Relaxed surfaces of CuGaS2 (I-42d)

Miller indices refer to the conventional cell with roughly a = 5.3 Å, c = 10.5 Å. A slab's termination, or an adsorbate's site, needn't be the most stable one. Unless it was free, the lattice is the bulk crystal's, which may come from another functional.

A (110) slab (6 Cu, 6 Ga and 12 S atoms), relaxed in r2SCAN:
24
Lattice="6.4631 0 0 -2.0862 6.1172 0 0 0 23.5427" pbc="T T F"
S 2.218 5.298 6.734
S 0.005 2.284 7.08
Ga 6.07 0.119 7.571
Cu 1.974 3.283 7.579
Cu 1.378 6.01 8.729
S -0.903 5.367 8.935
S 3.326 2.217 9.001
Ga -1.005 3.081 8.952
S 2.261 5.296 10.785
Cu -2.042 6.114 10.793
S 0.053 2.292 10.852
Ga 2.238 2.998 10.871
Cu -0.999 3.055 12.749
S -0.99 5.35 12.691
Ga 1.195 6.057 12.672
S 3.304 2.238 12.758
S 2.283 5.276 14.542
Ga 0.038 0.022 14.591
S 0.141 2.308 14.608
Cu 2.422 2.951 14.814
Cu 3.017 0.225 15.963
Ga 5.027 3.177 15.972
S -1.038 5.343 16.463
S 3.261 2.24 16.809

A (101) slab (6 Cu, 6 Ga and 12 S atoms), relaxed in r2SCAN with the first 8 atoms held:
24
Lattice="5.3187 0 0 -2.6594 5.8907 0 0 0 27.7841" pbc="T T F"
Cu 2.659 3.49 11.816
S 1.329 1.717 12.409
Cu 0 5.835 13.002
S -1.33 4.062 13.596
Ga 0 2.289 14.189
S 3.989 0.516 14.782
Ga 2.659 4.634 15.375
S 1.33 2.861 15.968
S 1.021 4.015 7.398
Cu 2.602 5.326 7.886
Cu 2.375 2.71 8.59
S 1.412 0.625 8.876
Ga 0.097 4.666 9.347
S -1.296 2.938 10.05
Ga -0.007 1.127 10.64
S 1.323 5.257 11.224
Cu 2.653 1.077 16.583
S -1.343 5.192 17.162
Cu 0.064 3.478 17.802
S 4.065 1.655 18.284
Ga 2.672 5.703 19.006
Ga 2.298 2.062 19.581
S 1.288 4.031 19.658
S 1.325 0.464 20.695

A (102) slab (12 Cu, 12 Ga and 24 S atoms), relaxed in r2SCAN:
48
Lattice="5.3187 0 0 0 14.9555 0 0 0 23.4869" pbc="T T F"
S 1.302 11.216 6.747
S 1.273 7.469 6.913
S 1.398 14.93 6.885
S 1.334 3.688 7.077
Cu 2.287 9.376 7.496
Ga 2.296 12.95 7.541
Cu 2.325 5.64 7.568
Ga 2.352 1.816 7.692
Ga 0.124 7.513 8.793
Cu 0.255 11.173 8.772
Cu 0.136 14.89 8.828
S 4.06 9.381 8.902
S 4.141 1.826 9.001
Ga 0.035 3.836 8.962
S 4.037 5.651 8.975
S 4.056 13.042 8.954
Cu 2.719 1.852 10.806
S 1.376 3.708 10.824
Cu 2.678 5.613 10.823
S 1.343 7.476 10.795
Ga 2.73 9.289 10.76
S 1.391 11.192 10.792
S 1.426 14.895 10.76
Ga 2.763 13.016 10.865
Ga 0.103 0.003 12.622
S 4.05 1.827 12.695
Ga 0.071 3.731 12.727
S 4.002 5.543 12.692
Cu 0.019 7.407 12.664
S 4.036 9.311 12.662
Cu 0.06 11.167 12.681
S 4.085 13.081 12.727
S 1.377 7.369 14.512
Ga 2.695 9.184 14.525
S 1.482 11.194 14.486
S 1.397 14.934 14.533
S 1.401 3.639 14.585
Cu 2.914 1.847 14.715
Ga 2.783 5.507 14.694
Cu 2.795 13.085 14.659
Ga 5.011 11.204 15.795
Ga 4.955 0.07 15.945
Cu 4.984 7.379 15.919
Cu 4.946 3.644 15.991
S 3.994 9.332 16.41
S 3.932 5.551 16.574
S 4.058 13.046 16.602
S 3.961 1.803 16.74

A (111) slab (12 Cu, 12 Ga and 24 S atoms), relaxed in r2SCAN with the first 20 atoms held:
48
Lattice="7.5218 0 0 -3.7609 11.1649 0 0 0 24.3209" pbc="T T F"
Cu 1.88 1.841 10.169
Ga 5.641 1.841 10.169
S -1.881 8.661 10.611
S 1.881 8.661 10.611
Cu 0 9.898 11.054
Ga 3.761 9.898 11.054
S 0 5.553 11.496
S 3.761 5.553 11.497
Cu -1.88 6.79 11.939
Ga 1.88 6.79 11.939
S 1.881 2.445 12.382
S 5.641 2.445 12.382
Cu 0 3.682 12.824
Ga 3.761 3.682 12.824
S 0 10.502 13.267
S 3.761 10.502 13.267
Ga 1.88 0.574 13.71
Cu 5.641 0.574 13.71
S -1.88 7.394 14.153
S 1.88 7.394 14.152
S 1.928 9.824 6.9
S -1.861 9.748 7.083
S 3.681 6.691 7.931
Ga 0.097 10.481 7.861
Cu 3.739 10.582 7.873
S -0.021 6.729 7.965
Cu 1.881 7.997 8.292
Ga -1.972 7.824 8.389
S 1.854 3.614 8.762
S 5.631 3.656 8.831
Ga 0.049 4.844 9.238
Cu 3.679 4.847 9.2
S 0.015 0.611 9.749
S 3.756 0.597 9.738
Ga -0.002 8.627 14.612
Cu 3.738 8.709 14.789
Ga -1.689 5.315 14.894
Cu 1.876 5.331 14.941
S 3.835 4.238 15.089
S 0.086 4.097 15.168
Cu 3.937 2.086 15.785
S 1.945 1.15 15.903
S 5.875 1.116 15.984
Cu -1.869 10.219 16.644
Ga 2.075 10.165 16.635
S 0.092 9.083 16.824
S 3.866 8.99 17.052
Ga 0.172 2.409 17.263
